Relaxed structures from a DFT study of P on Al's site in Al2O3 (R-3c)

They can include metastable forms and reference structures, such as a clean host or a free molecule. Learned potentials proposed many of the starting structures, and made any amorphous part.

A periodic cell (Al75O114P), relaxed in HSE06:
190
Lattice="4.7596 10.9917 -4.3321 7.1393 -9.6178 -4.3321 -11.8989 -1.374 -4.3321" pbc="T T T"
Al -0.004 -0.002 -11.081
Al -0.014 -2.744 -10.576
Al -2.376 1.361 -10.576
Al 2.377 1.377 -10.592
O -0.902 -4.182 -9.816
O -3.097 -2.877 -9.775
O -0.72 -1.242 -9.775
O -3.324 -0.001 -9.775
O -0.687 1.312 -9.816
O 1.66 2.875 -9.753
O -0.916 4.147 -9.754
O -3.101 5.395 -9.751
O -3.115 -5.397 -9.748
O 1.649 -2.869 -9.743
O 4.025 -1.267 -9.745
O 1.471 0.002 -9.748
O 6.206 -0.001 -9.738
O 4.025 1.263 -9.745
O -3.099 2.864 -9.743
Al -4.764 -5.488 -8.904
Al 0.011 -5.509 -8.922
Al 2.375 -1.38 -8.904
Al 7.132 -1.378 -8.893
Al -4.753 2.748 -8.904
Al 4.76 2.748 -8.902
Al 0.005 2.765 -8.922
Al -2.373 6.879 -8.909
Al -2.38 -1.373 -8.775
Al -2.367 -4.143 -8.468
Al -4.786 0 -8.468
Al 0.011 0.023 -8.468
Al -4.759 -8.239 -8.414
Al 2.391 -4.135 -8.434
Al 4.755 0 -8.414
Al 9.518 0.001 -8.399
Al -2.375 4.14 -8.434
Al 2.384 4.114 -8.424
Al -4.757 8.242 -8.419
O -1.517 -2.748 -7.767
O -4.002 -1.434 -7.767
O -1.622 0.061 -7.767
O -3.826 -9.618 -7.592
O -1.651 -8.357 -7.581
O -6.415 -8.343 -7.591
O 0.733 -6.772 -7.583
O -4.03 -6.749 -7.577
O -6.216 -5.481 -7.582
O -1.447 -5.516 -7.594
O 3.309 -5.509 -7.589
O 0.756 -4.271 -7.587
O -4.014 -4.221 -7.564
O 5.482 -4.234 -7.581
O -6.458 -2.641 -7.587
O 3.094 -2.642 -7.582
O 7.862 -2.642 -7.587
O 0.902 -1.364 -7.564
O 5.673 -1.383 -7.591
O 10.448 -1.377 -7.591
O -6.435 -0.11 -7.594
O 3.099 -0.115 -7.577
O 7.861 -0.116 -7.591
O -4.03 1.465 -7.564
O 0.741 1.507 -7.594
O 5.483 1.497 -7.592
O 10.246 1.495 -7.591
O -6.211 2.743 -7.577
O 3.303 2.75 -7.581
O -1.439 2.792 -7.587
O 8.058 2.757 -7.587
O -4.02 4.002 -7.581
O 0.738 4.023 -7.583
O 5.488 4.014 -7.58
O -6.399 5.606 -7.591
O -1.644 5.622 -7.589
O 3.116 5.599 -7.57
O -3.835 6.866 -7.581
O 0.928 6.869 -7.569
O -6.403 8.131 -7.587
O -1.661 8.137 -7.576
O -4.029 9.728 -7.58
Al -0.01 -2.794 -6.818
Al -4.796 -2.716 -6.818
Al -2.335 1.39 -6.818
Al -7.131 -6.867 -6.744
Al -2.376 -6.867 -6.743
Al 2.377 -6.871 -6.734
Al 4.752 -2.741 -6.744
Al 9.518 -2.743 -6.749
Al -7.14 1.37 -6.743
Al 2.375 1.377 -6.743
Al 7.143 1.373 -6.749
Al -4.763 5.488 -6.744
Al 0.002 5.496 -6.734
Al 4.766 5.486 -6.723
Al -2.393 9.618 -6.723
Al -4.746 -5.474 -6.259
Al -0.002 -5.504 -6.267
Al 4.757 -5.49 -6.256
Al -7.146 -1.368 -6.267
Al 2.354 -1.371 -6.259
Al -9.517 2.749 -6.26
Al -4.749 2.726 -6.259
Al 4.758 2.746 -6.26
Al 0.007 2.751 -6.267
Al -2.384 6.867 -6.256
Al 7.144 6.869 -6.256
Al 2.378 -9.62 -6.223
Al 7.148 -1.363 -6.244
Al 2.382 6.871 -6.223
P -2.38 -1.373 -5.968
O 6.346 0.124 -5.484
O 4.029 -9.728 -5.401
O 1.649 -8.128 -5.411
O 6.413 -8.122 -5.406
O -0.919 -6.866 -5.412
O 3.835 -6.866 -5.419
O -3.098 -5.589 -5.409
O 1.647 -5.605 -5.416
O 6.408 -5.6 -5.413
O -5.452 -3.975 -5.415
O -0.737 -3.995 -5.419
O 4.017 -4.008 -5.419
O -8.059 -2.745 -5.416
O 1.408 -2.733 -5.415
O 6.208 -2.741 -5.411
O -10.245 -1.485 -5.411
O -5.473 -1.486 -5.419
O 4.005 -1.491 -5.421
O -7.868 0.108 -5.412
O 1.629 0.113 -5.409
O -10.44 1.379 -5.413
O -5.673 1.356 -5.409
O -0.932 1.361 -5.419
O 3.819 1.376 -5.421
O -7.861 2.621 -5.421
O -3.097 2.587 -5.415
O 1.646 2.638 -5.412
O 6.401 2.649 -5.416
O -5.471 4.216 -5.421
O -0.73 4.23 -5.416
O 4.032 4.23 -5.413
O -3.297 5.484 -5.419
O 1.455 5.494 -5.411
O 6.224 5.494 -5.413
O -0.731 6.756 -5.419
O 4.037 6.751 -5.406
O 1.65 8.355 -5.401
O 6.414 8.356 -5.419
O 3.838 9.618 -5.401
O -3.228 -2.675 -5.271
O -0.829 -1.456 -5.271
O -3.084 0.012 -5.271
Al 4.758 -8.235 -4.561
Al 2.368 -4.119 -4.577
Al -9.521 0 -4.57
Al 4.742 -0.003 -4.59
Al -2.377 4.112 -4.577
Al 2.379 4.123 -4.57
Al 4.766 8.241 -4.561
Al -2.345 -4.161 -4.513
Al -4.812 -0.01 -4.513
Al 0.016 0.051 -4.513
Al 2.38 -6.865 -4.087
Al -4.78 -2.75 -4.054
Al 0.012 -2.763 -4.054
Al 4.741 -2.751 -4.101
Al -7.15 1.375 -4.092
Al -2.373 1.393 -4.054
Al 2.385 1.383 -4.092
Al -0.004 5.495 -4.087
Al 4.762 5.493 -4.081
O 3.092 -2.859 -3.257
O 3.286 0.004 -3.251
O 3.101 5.375 -3.26
O 3.11 -5.378 -3.249
O 0.922 -4.132 -3.244
O -1.635 -2.871 -3.205
O -4.05 -1.27 -3.205
O 0.726 -1.255 -3.237
O -6.229 -0.002 -3.238
O -1.456 0.021 -3.205
O -4.036 1.258 -3.237
O 0.732 1.274 -3.238
O -1.643 2.866 -3.244
O 3.106 2.861 -3.249
O 0.919 4.121 -3.248
Al -2.38 -1.373 -2.367
Al 2.378 -1.371 -2.402
Al 0.005 2.759 -2.39
Al -0.003 0.003 -1.891

A periodic cell (Al75O114P, charge +1, net moment 1 μB), relaxed in HSE06:
190
Lattice="4.7596 10.9917 -4.3321 7.1393 -9.6178 -4.3321 -11.8989 -1.374 -4.3321" pbc="T T T"
Al 0.006 -0.002 -11.07
Al 0.006 -2.747 -10.58
Al -2.378 1.368 -10.589
Al 2.368 1.387 -10.586
O -0.918 -4.123 -9.752
O -3.104 -2.862 -9.751
O 1.668 -2.856 -9.757
O -0.722 -1.257 -9.752
O 4.053 -1.258 -9.765
O -3.125 5.356 -9.753
O -3.108 -5.385 -9.75
O -3.301 -0.001 -9.75
O 1.466 0.005 -9.747
O 6.224 0.014 -9.734
O -0.725 1.26 -9.749
O 4.028 1.274 -9.738
O -3.11 2.849 -9.749
O 1.647 2.871 -9.742
O -0.93 4.112 -9.749
Al -2.388 6.821 -8.968
Al -4.759 -5.495 -8.908
Al -0.001 -5.491 -8.912
Al -2.38 -1.376 -8.908
Al 2.385 -1.37 -8.905
Al 7.14 -1.374 -8.874
Al -4.762 2.742 -8.912
Al -0.006 2.747 -8.907
Al 4.742 2.766 -8.888
Al -4.758 -8.246 -8.425
Al -2.386 -4.117 -8.416
Al 2.381 -4.127 -8.421
Al -4.759 -0.01 -8.416
Al 0.002 0.001 -8.425
Al 4.765 0.007 -8.394
Al 9.524 -0.008 -8.394
Al -2.381 4.107 -8.43
Al 2.362 4.133 -8.421
Al -4.739 8.254 -8.421
O -3.829 -9.621 -7.581
O -6.411 -8.366 -7.586
O -1.648 -8.354 -7.574
O -4.026 -6.764 -7.579
O 0.732 -6.763 -7.581
O -6.224 -5.521 -7.605
O -1.454 -5.492 -7.576
O 3.302 -5.511 -7.583
O -4.036 -4.239 -7.585
O 0.737 -4.236 -7.587
O 5.483 -4.243 -7.576
O -6.411 -2.628 -7.585
O -1.624 -2.631 -7.605
O 3.117 -2.635 -7.592
O 7.868 -2.636 -7.578
O -3.828 -1.378 -7.585
O 0.933 -1.37 -7.586
O 5.684 -1.374 -7.578
O 10.453 -1.376 -7.577
O -6.427 -0.093 -7.605
O -1.647 -0.107 -7.579
O 3.113 -0.109 -7.585
O 7.869 -0.113 -7.578
O -4.035 1.485 -7.576
O 0.728 1.493 -7.581
O 5.485 1.495 -7.576
O 10.25 1.481 -7.585
O -1.46 2.748 -7.574
O 8.061 2.74 -7.592
O -6.218 2.754 -7.587
O 3.293 2.761 -7.579
O -4.027 4.014 -7.581
O 0.715 4.029 -7.576
O 5.478 4.018 -7.583
O -6.396 5.613 -7.583
O -1.653 5.624 -7.579
O 3.058 5.645 -7.575
O -3.777 6.895 -7.575
O -6.393 8.133 -7.579
O -1.494 8.183 -7.55
O -4.005 9.732 -7.576
O 0.8 6.978 -7.55
Al -7.142 -6.883 -6.75
Al 0.014 -2.746 -6.75
Al -7.147 1.383 -6.75
Al -2.377 -6.863 -6.738
Al 2.382 -6.873 -6.741
Al 4.758 -2.752 -6.73
Al -4.758 -2.748 -6.669
Al 9.524 -2.749 -6.73
Al -2.386 1.371 -6.738
Al 2.38 1.378 -6.738
Al 7.139 1.377 -6.73
Al -4.756 5.497 -6.741
Al -0.043 5.453 -6.689
Al 4.758 5.496 -6.741
Al -2.393 9.676 -6.689
Al -4.765 -5.511 -6.279
Al 0.013 -5.5 -6.266
Al -7.148 -1.362 -6.279
Al -2.363 -1.372 -6.279
Al 2.385 -1.371 -6.257
Al -9.523 2.75 -6.257
Al -0.004 2.73 -6.254
Al -4.761 2.76 -6.266
Al 7.131 6.861 -6.266
Al 2.356 -9.579 -6.211
Al 4.76 -5.501 -6.248
Al 7.14 -1.374 -6.238
Al 4.757 2.751 -6.248
Al -2.4 6.828 -6.211
Al 2.427 6.871 -6.211
O -5.552 -4.069 -5.487
O -3.218 -2.775 -5.487
O -5.505 -1.401 -5.487
O 4.025 -9.751 -5.433
O 1.636 -8.119 -5.406
O 6.413 -8.141 -5.415
O -0.93 -6.854 -5.407
O 3.834 -6.886 -5.424
O -3.121 -5.592 -5.396
O 1.658 -5.61 -5.419
O 6.414 -5.616 -5.419
O -0.694 -4.012 -5.421
O 4.03 -4.013 -5.42
O 6.215 -2.751 -5.419
O -8.039 -2.745 -5.396
O 1.469 -2.746 -5.417
O -10.234 -1.488 -5.41
O -0.715 -1.489 -5.416
O 4.032 -1.486 -5.418
O -7.871 0.124 -5.416
O -3.115 0.091 -5.396
O 1.652 0.114 -5.417
O 6.411 0.115 -5.419
O -10.443 1.372 -5.417
O -5.696 1.403 -5.421
O -0.929 1.363 -5.41
O 3.831 1.375 -5.419
O -7.874 2.643 -5.417
O -3.117 2.62 -5.407
O 1.644 2.639 -5.415
O 6.411 2.638 -5.42
O -5.488 4.238 -5.419
O -0.736 4.224 -5.406
O 4.02 4.245 -5.424
O -3.305 5.474 -5.406
O 1.444 5.512 -5.433
O 6.214 5.492 -5.419
O -0.743 6.756 -5.402
O 4.052 6.765 -5.406
O 1.662 8.343 -5.402
O 6.431 8.355 -5.407
O 3.851 9.614 -5.406
Al 4.763 -8.251 -4.573
Al -2.332 -4.106 -4.636
Al 2.387 -4.123 -4.579
Al -9.515 0.006 -4.575
Al -4.796 0.031 -4.636
Al 0.006 -0.007 -4.575
Al 4.763 -0.001 -4.576
Al -2.385 4.096 -4.556
Al 2.375 4.123 -4.573
Al 4.786 8.25 -4.556
Al 2.377 -6.868 -4.089
Al 0.015 -2.744 -4.098
Al 4.769 -2.745 -4.084
Al -7.149 1.383 -4.098
Al -2.379 1.351 -4.089
Al 2.379 1.374 -4.092
Al -0.007 5.496 -4.062
Al 4.764 5.498 -4.089
P -4.759 -2.748 -3.863
O 3.104 -5.39 -3.255
O 3.101 2.865 -3.254
O 0.919 4.123 -3.253
O 3.105 5.389 -3.26
O 0.918 -4.122 -3.249
O -1.663 -2.871 -3.247
O 3.113 -2.864 -3.244
O -4.063 -1.423 -3.218
O 0.731 -1.266 -3.242
O -6.2 -0.006 -3.246
O -1.466 -0.023 -3.244
O 3.297 -0.001 -3.246
O -4.037 1.198 -3.243
O 0.724 1.256 -3.249
O -1.657 2.844 -3.247
Al -2.32 -1.391 -2.357
Al 2.386 -1.38 -2.406
Al -0.002 2.744 -2.406
Al 0.019 0.004 -1.922

A periodic cell (Al75O114P, charge +2), relaxed in HSE06:
190
Lattice="4.7596 10.9917 -4.3321 7.1393 -9.6178 -4.3321 -11.8989 -1.374 -4.3321" pbc="T T T"
Al 0.001 0.003 -11.073
Al 0.004 -2.747 -10.583
Al -2.379 1.377 -10.593
Al 2.382 1.375 -10.587
O 1.664 -2.86 -9.753
O 4.067 -1.267 -9.786
O 6.229 0.003 -9.764
O -0.728 1.263 -9.751
O -3.106 -5.383 -9.75
O -0.922 -4.119 -9.742
O -3.11 -2.859 -9.742
O -0.727 -1.263 -9.745
O -3.304 0.001 -9.75
O 1.464 0 -9.75
O 4.041 1.263 -9.747
O -3.104 2.865 -9.748
O 1.65 2.868 -9.747
O -0.919 4.141 -9.74
O -3.102 5.39 -9.746
Al -4.757 -5.501 -8.92
Al 0.001 -5.499 -8.907
Al -2.376 -1.369 -8.92
Al 2.386 -1.373 -8.912
Al 7.139 -1.374 -8.902
Al -0.003 2.749 -8.907
Al -4.757 2.75 -8.907
Al 4.744 2.76 -8.89
Al -2.411 6.854 -8.899
Al -4.758 -8.25 -8.425
Al -2.367 -4.127 -8.431
Al 2.374 -4.128 -8.414
Al -4.761 0.013 -8.431
Al 0.005 0.004 -8.425
Al 4.763 0.008 -8.414
Al 9.524 -0.007 -8.414
Al -2.383 4.118 -8.424
Al 2.367 4.116 -8.421
Al -4.758 8.258 -8.421
O 0.776 7.002 -7.706
O -1.463 8.193 -7.706
O -3.826 -9.621 -7.583
O -6.409 -8.353 -7.582
O -1.643 -8.361 -7.579
O -4.025 -6.756 -7.582
O 0.734 -6.764 -7.579
O -6.204 -5.472 -7.55
O -1.455 -5.499 -7.58
O 3.301 -5.506 -7.577
O -4.023 -4.236 -7.573
O 0.724 -4.233 -7.579
O 5.485 -4.235 -7.58
O -6.416 -2.642 -7.573
O -1.678 -2.637 -7.55
O 3.112 -2.635 -7.591
O 7.867 -2.636 -7.589
O -3.839 -1.366 -7.573
O 0.92 -1.373 -7.582
O 5.683 -1.373 -7.589
O 10.444 -1.377 -7.58
O -6.396 -0.135 -7.55
O -1.655 -0.107 -7.582
O 3.111 -0.115 -7.592
O 7.868 -0.113 -7.589
O -4.029 1.49 -7.58
O 0.727 1.497 -7.583
O 5.489 1.49 -7.58
O 10.244 1.485 -7.592
O -6.214 2.743 -7.579
O 8.061 2.744 -7.591
O -1.457 2.758 -7.579
O 3.297 2.752 -7.579
O -4.028 4.018 -7.579
O 0.718 4.038 -7.584
O 5.48 4.016 -7.577
O -6.401 5.612 -7.577
O -1.662 5.632 -7.579
O 3.055 5.634 -7.564
O -3.787 6.903 -7.564
O -6.404 8.134 -7.579
O -4.002 9.725 -7.584
Al -4.759 -2.748 -6.848
Al -7.137 -6.871 -6.74
Al -2.368 -6.876 -6.742
Al 2.38 -6.864 -6.733
Al 0 -2.745 -6.74
Al 4.758 -2.748 -6.74
Al 9.52 -2.749 -6.74
Al -7.141 1.372 -6.74
Al -2.38 1.388 -6.742
Al 2.377 1.374 -6.741
Al 7.14 1.375 -6.74
Al -4.764 5.493 -6.733
Al -0.028 5.498 -6.73
Al 4.764 5.493 -6.733
Al -2.363 9.641 -6.73
Al -4.734 -5.522 -6.274
Al 0.003 -5.496 -6.259
Al 4.758 -5.499 -6.25
Al -7.175 -1.383 -6.274
Al 2.377 -1.375 -6.261
Al 7.139 -1.374 -6.26
Al -2.37 -1.338 -6.274
Al -9.517 2.746 -6.261
Al -0.001 2.749 -6.255
Al -4.761 2.75 -6.259
Al 4.757 2.751 -6.25
Al 7.138 6.867 -6.259
Al 2.339 -9.57 -6.199
Al -2.4 6.811 -6.199
Al 2.441 6.882 -6.199
O 4.009 -9.758 -5.454
O 1.443 5.529 -5.454
O 1.634 -8.111 -5.402
O 6.407 -8.138 -5.418
O -0.931 -6.857 -5.404
O 3.831 -6.88 -5.421
O -3.113 -5.591 -5.408
O 1.65 -5.604 -5.413
O 6.409 -5.609 -5.413
O -0.737 -4.008 -5.414
O 4.033 -4.012 -5.41
O -5.452 -3.928 -5.354
O -8.045 -2.752 -5.408
O -3.391 -2.757 -5.354
O 1.451 -2.747 -5.416
O 6.219 -2.746 -5.41
O -5.435 -1.558 -5.354
O -10.241 -1.489 -5.415
O -0.747 -1.492 -5.408
O 4.031 -1.488 -5.418
O -7.853 0.1 -5.408
O -3.12 0.099 -5.408
O 1.65 0.113 -5.419
O 6.411 0.11 -5.41
O -10.441 1.373 -5.419
O -5.68 1.366 -5.414
O -0.929 1.37 -5.415
O 3.837 1.376 -5.412
O -7.866 2.63 -5.416
O -3.115 2.622 -5.404
O 1.648 2.642 -5.418
O 6.408 2.635 -5.41
O -5.491 4.231 -5.413
O -0.734 4.242 -5.415
O 4.025 4.245 -5.421
O -3.311 5.471 -5.402
O 6.221 5.495 -5.413
O -0.737 6.767 -5.432
O 4.058 6.763 -5.402
O 1.647 8.344 -5.432
O 6.426 8.357 -5.404
O 3.833 9.609 -5.415
Al 4.758 -8.249 -4.58
Al -2.35 -4.141 -4.567
Al 2.377 -4.121 -4.575
Al -9.516 0.003 -4.575
Al -4.757 0.036 -4.567
Al 0.001 -0.003 -4.575
Al 4.754 0.001 -4.588
Al -2.382 4.102 -4.558
Al 2.376 4.127 -4.58
Al 4.778 8.252 -4.558
P -4.759 -2.748 -4.196
Al 2.377 -6.861 -4.082
Al 4.749 -2.756 -4.099
Al 0.005 -2.749 -4.092
Al -7.141 1.379 -4.092
Al -2.368 1.366 -4.089
Al 2.374 1.376 -4.092
Al -0.008 5.495 -4.082
Al 4.768 5.494 -4.082
O -4.072 -1.455 -3.374
O -1.476 -0.023 -3.252
O 0.72 1.255 -3.251
O 0.924 4.125 -3.26
O 3.106 5.387 -3.259
O 3.111 -5.38 -3.247
O 0.915 -4.124 -3.247
O -1.667 -2.881 -3.247
O 3.105 -2.86 -3.248
O 0.72 -1.267 -3.247
O -6.19 -0.003 -3.247
O 3.3 -0.006 -3.25
O -4.027 1.202 -3.232
O -1.652 2.853 -3.247
O 3.11 2.857 -3.25
Al -2.368 -1.399 -2.398
Al 2.368 -1.381 -2.41
Al 0.002 2.745 -2.409
Al 0 -0.002 -1.923

A periodic cell (Al75O114P, charge -4), relaxed in HSE06:
190
Lattice="4.7596 10.9917 -4.3321 7.1393 -9.6178 -4.3321 -11.8989 -1.374 -4.3321" pbc="T T T"
Al -0.002 0.009 -10.888
Al -0.013 -2.734 -10.582
Al -2.382 1.385 -10.607
Al 2.375 1.363 -10.596
O -0.751 1.364 -9.87
O -0.766 -1.31 -9.801
O 4.039 -1.272 -9.758
O -3.355 0 -9.802
O 1.526 -0.003 -9.808
O 6.214 -0.012 -9.75
O 4.046 1.256 -9.766
O -3.125 2.888 -9.776
O -0.918 4.154 -9.77
O -3.095 5.403 -9.754
O -3.114 -5.375 -9.746
O -0.932 -4.126 -9.742
O -3.116 -2.854 -9.736
O 1.655 -2.861 -9.742
O 1.645 2.865 -9.742
O 8.702 1.224 -9.623
Al -4.751 -5.504 -8.901
Al -0.02 -5.495 -8.91
Al 7.144 -1.375 -8.889
Al -2.341 -1.318 -8.926
Al 2.34 -1.326 -8.916
Al -0.036 2.696 -8.942
Al 4.762 2.718 -8.906
Al -4.762 2.765 -8.921
Al -2.374 6.892 -8.897
Al -2.39 4.157 -8.458
Al -4.763 -8.272 -8.406
Al -2.373 -4.084 -8.415
Al 2.396 -4.112 -8.433
Al -4.761 0.005 -8.437
Al 4.768 -0.019 -8.446
Al 9.538 0.008 -8.378
Al 2.371 4.108 -8.428
Al -4.787 8.258 -8.396
O -1.841 0.099 -7.824
O -1.475 2.822 -7.667
O -3.819 -9.619 -7.57
O -1.653 -8.354 -7.574
O -6.436 -8.321 -7.619
O -4.04 -6.75 -7.574
O 0.729 -6.787 -7.585
O -6.204 -5.478 -7.583
O -1.468 -5.521 -7.611
O 3.297 -5.493 -7.581
O 0.749 -4.293 -7.595
O -4.018 -4.223 -7.566
O 5.492 -4.239 -7.586
O 3.145 -2.655 -7.577
O -6.393 -2.631 -7.572
O -1.633 -2.601 -7.592
O 7.862 -2.648 -7.575
O 0.973 -1.486 -7.55
O -3.847 -1.36 -7.578
O 5.691 -1.383 -7.581
O 10.422 -1.408 -7.58
O -6.404 -0.103 -7.572
O 3.145 -0.121 -7.643
O 7.862 -0.139 -7.559
O -4.106 1.543 -7.624
O 0.762 1.536 -7.552
O 5.512 1.48 -7.614
O 10.241 1.495 -7.563
O 3.319 2.747 -7.586
O -6.264 2.765 -7.586
O 8.052 2.763 -7.582
O 0.732 4.038 -7.579
O 5.495 4.012 -7.589
O -4.066 4.058 -7.632
O -6.426 5.603 -7.568
O -1.654 5.632 -7.588
O 3.107 5.578 -7.564
O -3.829 6.885 -7.567
O 0.926 6.869 -7.582
O -6.418 8.121 -7.556
O -1.641 8.136 -7.583
O -4.001 9.732 -7.602
Al -0.093 -0.04 -7.491
Al -7.122 -6.865 -6.753
Al 2.411 -6.893 -6.759
Al -7.182 1.368 -6.756
Al -2.478 1.513 -6.759
Al -2.393 -6.877 -6.74
Al 0.004 -2.915 -6.688
Al 4.78 -2.766 -6.736
Al 9.508 -2.752 -6.726
Al -4.745 -2.722 -6.732
Al 2.478 1.35 -6.695
Al 7.144 1.375 -6.75
Al -4.769 5.514 -6.741
Al -0.002 5.52 -6.741
Al 4.757 5.488 -6.733
Al -2.383 9.613 -6.743
Al 0.024 -5.611 -6.264
Al -4.75 -5.481 -6.253
Al 4.772 -5.517 -6.278
Al -7.141 -1.369 -6.263
Al -9.541 2.743 -6.255
Al -4.845 2.775 -6.275
Al 0.026 2.82 -6.275
Al 4.793 2.78 -6.267
Al -2.384 6.871 -6.251
Al 2.385 6.854 -6.252
Al 2.391 -9.623 -6.249
Al 2.419 -1.419 -6.222
Al 7.142 -1.366 -6.241
Al -2.409 -1.255 -6.169
Al 7.148 6.87 -6.245
O 2.031 0.114 -5.452
O -3.324 0.239 -5.472
O -1.128 1.729 -5.514
O -3.251 2.75 -5.483
O 1.645 -8.142 -5.419
O 6.431 -8.107 -5.364
O -0.927 -6.935 -5.426
O 3.845 -6.894 -5.43
O -3.103 -5.606 -5.413
O 1.682 -5.648 -5.419
O 6.412 -5.592 -5.42
O -0.713 -4.252 -5.429
O -5.481 -4 -5.411
O 4.065 -4.038 -5.407
O 1.544 -2.821 -5.391
O 6.245 -2.756 -5.411
O -8.043 -2.749 -5.408
O -3.308 -2.725 -5.396
O -10.238 -1.507 -5.381
O -5.507 -1.477 -5.398
O 4.095 -1.523 -5.411
O -7.893 0.114 -5.419
O 6.397 0.114 -5.412
O -10.432 1.418 -5.356
O -5.762 1.402 -5.419
O 3.962 1.452 -5.43
O -7.896 2.645 -5.418
O 1.649 2.635 -5.401
O 6.419 2.661 -5.436
O 4.03 4.247 -5.417
O -5.528 4.256 -5.43
O -0.728 4.299 -5.428
O -3.304 5.498 -5.418
O 1.465 5.491 -5.404
O 6.212 5.492 -5.423
O -0.727 6.778 -5.417
O 4.039 6.753 -5.404
O 1.636 8.324 -5.397
O 3.816 9.592 -5.356
O -0.722 -2.027 -5.341
P -0.564 -0.237 -5.315
O 6.451 8.308 -5.338
Al 4.784 -8.273 -4.584
Al 2.42 -4.159 -4.567
Al -2.318 -4.112 -4.586
Al -9.555 -0.014 -4.574
Al -4.823 0.049 -4.555
Al 4.727 0.033 -4.585
Al -2.392 4.069 -4.598
Al 2.381 4.087 -4.555
Al 4.764 8.262 -4.553
Al 2.394 -6.886 -4.109
Al -4.744 -2.737 -4.088
Al 4.778 -2.735 -4.087
Al -2.258 1.209 -4.098
Al 2.227 1.28 -4.08
Al -7.177 1.37 -4.108
Al -0.004 5.49 -4.094
Al 4.74 5.511 -4.092
Al 0.094 -2.724 -3.951
O 3.121 -5.391 -3.256
O -6.237 0.003 -3.253
O 3.084 2.849 -3.253
O -1.666 2.856 -3.256
O 0.951 -4.161 -3.223
O -1.642 -2.906 -3.191
O 3.14 -2.875 -3.223
O -4.044 -1.272 -3.222
O 3.326 -0.005 -3.225
O -4.047 1.251 -3.247
O 0.911 4.131 -3.237
O 3.097 5.382 -3.244
O 0.782 -1.384 -3.054
O 0.767 1.328 -3.094
O -1.649 0.063 -2.895
Al 2.402 -1.379 -2.355
Al -0.012 2.739 -2.375
Al -2.4 -1.409 -2.323
Al -0.011 -0.012 -2.084
